Relaxed point defects in Hf2Zr2N3 (R-3m)

Each is one defect in a periodic cell, named by the atoms that it adds and removes. Nearby atoms may have rearranged, and its site needn't be the most stable one. Unless it was free, the lattice is the bulk crystal's, which may come from another functional.

One N vacancy (Hf18N26Zr18), relaxed in r2SCAN:
62
Lattice="1.6176 0.9339 10.4369 -11.3234 -0.9339 -10.4369 -17.7939 -10.2733 -20.8738" pbc="T T T"
Hf -24.268 -10.271 -24.817
N -22.647 -9.335 -23.531
Zr -21.01 -8.415 -22.222
N -24.255 -10.27 -20.875
N -19.416 -7.465 -20.874
Zr -22.648 -9.353 -19.531
Zr -19.449 -9.317 -19.507
N -21.034 -8.405 -18.212
N -17.794 -8.39 -18.198
Hf -19.413 -7.474 -16.942
Hf -16.181 -7.476 -16.937
Hf -19.406 -9.337 -14.374
Hf -17.791 -6.538 -14.369
Hf -14.559 -6.541 -14.38
Hf -16.174 -9.338 -14.325
N -17.807 -8.398 -13.113
N -14.544 -8.397 -13.11
N -16.174 -5.599 -13.098
N -12.937 -5.606 -13.094
Zr -12.96 -7.483 -11.79
Zr -16.177 -7.428 -11.804
Zr -14.546 -4.676 -11.78
Zr -11.322 -4.648 -11.785
N -14.552 -6.531 -10.438
N -11.326 -6.539 -10.442
N -12.948 -3.742 -10.436
N -9.702 -3.743 -10.437
Zr -14.519 -8.383 -9.066
Zr -16.178 -5.625 -9.088
Zr -12.953 -5.598 -9.094
Zr -9.691 -5.595 -9.095
Zr -11.323 -2.846 -9.07
N -12.937 -7.469 -7.772
N -14.562 -4.667 -7.78
N -11.326 -4.674 -7.775
N -8.084 -4.667 -7.779
N -9.693 -1.875 -7.761
Hf -11.322 -6.537 -6.514
Hf -12.941 -3.732 -6.494
Hf -9.709 -3.735 -6.505
Hf -6.473 -3.737 -6.502
Hf -8.094 -0.936 -6.5
Hf -9.703 -5.602 -3.935
Hf -11.319 -2.798 -3.937
Hf -8.087 -2.799 -3.932
Hf -4.854 -2.802 -3.923
N -8.093 -4.672 -2.658
N -9.706 -1.883 -2.676
N -6.466 -1.868 -2.662
N -3.239 -1.87 -2.664
Zr -8.05 -0.956 -1.367
Zr -1.657 -0.957 -1.371
Zr -6.485 -3.744 -1.342
Zr -4.852 -0.92 -1.343
N -4.851 -2.8 0.005
N -3.245 -0.003 0.001
Zr -6.49 -1.859 1.349
Zr -3.216 -1.857 1.353
N -4.853 -0.939 2.657
N -1.633 -0.943 2.673
Hf -3.232 -0.002 3.943
Hf -0.003 -0.002 3.888
